Relaxed point defects in Li18Cd11AsHSn9S39 (P1)

Each is one defect in a periodic cell, named by the atoms that it adds and removes. Nearby atoms may have rearranged, and its site needn't be the most stable one. Unless it was free, the lattice is the bulk crystal's, which may come from another functional.

One Cd vacancy (AsCd10HLi18S39Sn9), relaxed in r2SCAN:
78
Lattice="10.6015 0.0573 -0.03 22.7009 12.563 -0.1011 -15.246 -2.5217 13.8276" pbc="T T T"
S 20.475 8.147 0.054
Li 7.709 0.435 0.268
S 6.037 2.246 0.423
Sn 15.875 7.041 0.441
Sn 3.891 1.335 0.917
H 11.802 2.767 0.93
S 16.544 9.316 0.869
S 12.997 3.409 1.064
Li 22.627 8.223 1.088
S 23.201 10.515 1.743
S 9.187 4.539 1.797
Cd 18.958 9.227 1.778
S 19.829 11.597 2.292
Cd 6.858 3.773 2.39
Li 25.601 10.493 2.434
S 15.741 5.752 2.459
S 3.782 0.133 2.941
Li 13.535 4.945 3.049
S 11.987 6.769 3.076
As 21.908 11.744 3.135
Sn 9.783 5.922 3.647
Li 6.04 0.218 3.885
S 18.879 7.855 3.903
Li 16.595 7.125 4.278
S 6.791 2.426 4.513
S 15.149 9.113 4.515
Li 2.685 1.33 4.68
Cd 12.782 8.275 4.932
S 21.754 10.336 4.978
S 3.007 3.622 5.074
S 9.868 4.566 5.594
Li 19.563 9.401 5.607
S 18.056 11.302 5.839
Sn 5.232 3.54 5.919
Sn 15.846 10.508 6.343
S 5.925 5.808 6.385
S 2.306 -0.078 6.629
Li 12.041 4.688 6.571
Cd -0.072 -0.842 7.041
S 12.762 6.985 7.138
Cd 8.334 5.694 7.204
S -1.561 1.187 7.261
Cd -3.92 0.322 7.828
S 9.031 8.141 7.774
Li 15.059 6.947 7.945
S 5.134 2.349 8.033
S 15.892 9.182 8.35
Li 2.981 1.389 8.478
S 1.419 3.257 8.655
Sn 11.243 8.008 8.667
Sn -0.798 2.485 9.149
S 11.957 10.298 9.145
S 8.306 4.387 9.439
Li 18.091 9.217 9.359
Li 5.993 3.695 9.805
S -3.908 -1.07 9.988
S 4.514 5.644 10.067
Cd 14.393 10.274 10.071
S -7.607 0.107 10.641
Cd 2.157 4.785 10.562
Li -1.653 -1.084 10.835
S 11.2 6.85 10.766
S -0.755 1.138 11.154
Li 8.996 5.939 11.185
S 7.417 7.805 11.438
Sn -5.378 0.002 11.561
S -4.754 2.31 11.894
Sn 5.197 7.006 11.923
Li 1.425 1.168 12.201
S 14.336 8.944 12.242
Li 12.043 8.163 12.604
Cd -2.359 2.374 12.666
S 2.112 3.439 12.724
S 10.515 10.078 12.814
S -1.599 4.687 13.351
Cd 8.095 9.332 13.373
Li 4.395 3.372 13.579
S -5.356 -1.062 13.709
